Relaxed structures: InSe

In InSe, one In atom in 16 was replaced by Sc, Hf or Re. All runs used one cell of 32 atoms, in which the atoms and the lattice relaxed.

Sc substituting for In in InSe (Fm-3m), 1 in 16, relaxed in r2SCAN (our DFT code):
{"group": "Im-3m", "cell": {"a": 11.736}, "sites": [["In", "6b", 0, 0, 0.5], ["In", "24h", 0, 0.25, 0.25], ["Sc", "2a", 0, 0, 0], ["Se", "8c", 0.25, 0.25, 0.25], ["Se", "12d", 0, 0.25, 0.5], ["Se", "12e", 0, 0, 0.2353]]}

Sc substituting for In in InSe (Fm-3m), 1 in 16, relaxed in PBEsol (our DFT code):
{"group": "Im-3m", "cell": {"a": 11.623}, "sites": [["In", "6b", 0, 0, 0.5], ["In", "24h", 0, 0.25, 0.25], ["Sc", "2a", 0, 0, 0], ["Se", "8c", 0.25, 0.25, 0.25], ["Se", "12d", 0, 0.25, 0.5], ["Se", "12e", 0, 0, 0.2355]]}

Sc substituting for In in InSe (Fm-3m), 1 in 16, relaxed in SG4 (VASP):
{"group": "Im-3m", "cell": {"a": 11.587}, "sites": [["In", "6b", 0, 0, 0.5], ["In", "24h", 0, 0.25, 0.25], ["Sc", "2a", 0, 0, 0], ["Se", "8c", 0.25, 0.25, 0.25], ["Se", "12d", 0, 0.25, 0.5], ["Se", "12e", 0, 0, 0.2361]]}

Sc substituting for In in InSe (Fm-3m), 1 in 16, relaxed in HSE06 (our DFT code):
{"group": "Im-3m", "cell": {"a": 11.732}, "sites": [["In", "6b", 0, 0, 0.5], ["In", "24h", 0, 0.25, 0.25], ["Sc", "2a", 0, 0, 0], ["Se", "8c", 0.25, 0.25, 0.25], ["Se", "12d", 0, 0.25, 0.5], ["Se", "12e", 0, 0, 0.2347]]}

Hf substituting for In in InSe (Fm-3m), 1 in 16, relaxed in r2SCAN (our DFT code):
{"group": "Im-3m", "cell": {"a": 11.775}, "sites": [["Hf", "2a", 0, 0, 0], ["In", "6b", 0, 0, 0.5], ["In", "24h", 0, 0.2512, 0.2512], ["Se", "8c", 0.25, 0.25, 0.25], ["Se", "12d", 0, 0.25, 0.5], ["Se", "12e", 0, 0, 0.2296]]}

Hf substituting for In in InSe (Fm-3m), 1 in 16, relaxed in PBEsol (our DFT code):
{"group": "Im-3m", "cell": {"a": 11.657}, "sites": [["Hf", "2a", 0, 0, 0], ["In", "6b", 0, 0, 0.5], ["In", "24h", 0, 0.251, 0.251], ["Se", "8c", 0.25, 0.25, 0.25], ["Se", "12d", 0, 0.25, 0.5], ["Se", "12e", 0, 0, 0.2302]]}

Hf substituting for In in InSe (Fm-3m), 1 in 16, relaxed in SG4 (VASP):
{"group": "Im-3m", "cell": {"a": 11.616}, "sites": [["Hf", "2a", 0, 0, 0], ["In", "6b", 0, 0, 0.5], ["In", "24h", 0, 0.2509, 0.2509], ["Se", "8c", 0.25, 0.25, 0.25], ["Se", "12d", 0, 0.25, 0.5], ["Se", "12e", 0, 0, 0.2306]]}

Hf substituting for In in InSe (Fm-3m), 1 in 16, relaxed in HSE06 (our DFT code):
{"group": "Im-3m", "cell": {"a": 11.774}, "sites": [["Hf", "2a", 0, 0, 0], ["In", "6b", 0, 0, 0.5], ["In", "24h", 0, 0.2512, 0.2512], ["Se", "8c", 0.25, 0.25, 0.25], ["Se", "12d", 0, 0.25, 0.5], ["Se", "12e", 0, 0, 0.2292]]}

Re substituting for In in InSe (Fm-3m), 1 in 16, relaxed in r2SCAN (our DFT code):
{"group": "Im-3m", "cell": {"a": 11.697}, "sites": [["In", "6b", 0, 0, 0.5], ["In", "24h", 0, 0.2483, 0.2483], ["Re", "2a", 0, 0, 0], ["Se", "8c", 0.25, 0.25, 0.25], ["Se", "12d", 0, 0.25, 0.5], ["Se", "12e", 0, 0, 0.2169]]}

Re substituting for In in InSe (Fm-3m), 1 in 16, relaxed in PBEsol (our DFT code):
{"group": "Im-3m", "cell": {"a": 11.59}, "sites": [["In", "6b", 0, 0, 0.5], ["In", "24h", 0, 0.2486, 0.2486], ["Re", "2a", 0, 0, 0], ["Se", "8c", 0.25, 0.25, 0.25], ["Se", "12d", 0, 0.25, 0.5], ["Se", "12e", 0, 0, 0.2169]]}

Re substituting for In in InSe (Fm-3m), 1 in 16, relaxed in SG4 (VASP):
{"group": "Im-3m", "cell": {"a": 11.552}, "sites": [["In", "6b", 0, 0, 0.5], ["In", "24h", 0, 0.2486, 0.2486], ["Re", "2a", 0, 0, 0], ["Se", "8c", 0.25, 0.25, 0.25], ["Se", "12d", 0, 0.25, 0.5], ["Se", "12e", 0, 0, 0.2176]]}

Re substituting for In in InSe (Fm-3m), 1 in 16, relaxed in r2SCAN+SOC (our DFT code):
{"group": "Im-3m", "cell": {"a": 11.696}, "sites": [["In", "6b", 0, 0, 0.5], ["In", "24h", 0, 0.2483, 0.2483], ["Re", "2a", 0, 0, 0], ["Se", "8c", 0.25, 0.25, 0.25], ["Se", "12d", 0, 0.25, 0.5], ["Se", "12e", 0, 0, 0.2172]]}

Re substituting for In in InSe (Fm-3m), 1 in 16, relaxed in HSE06 (our DFT code):
{"group": "Im-3m", "cell": {"a": 11.683}, "sites": [["In", "6b", 0, 0, 0.5], ["In", "24h", 0, 0.2478, 0.2478], ["Re", "2a", 0, 0, 0], ["Se", "8c", 0.25, 0.25, 0.25], ["Se", "12d", 0, 0.25, 0.5], ["Se", "12e", 0, 0, 0.2156]]}
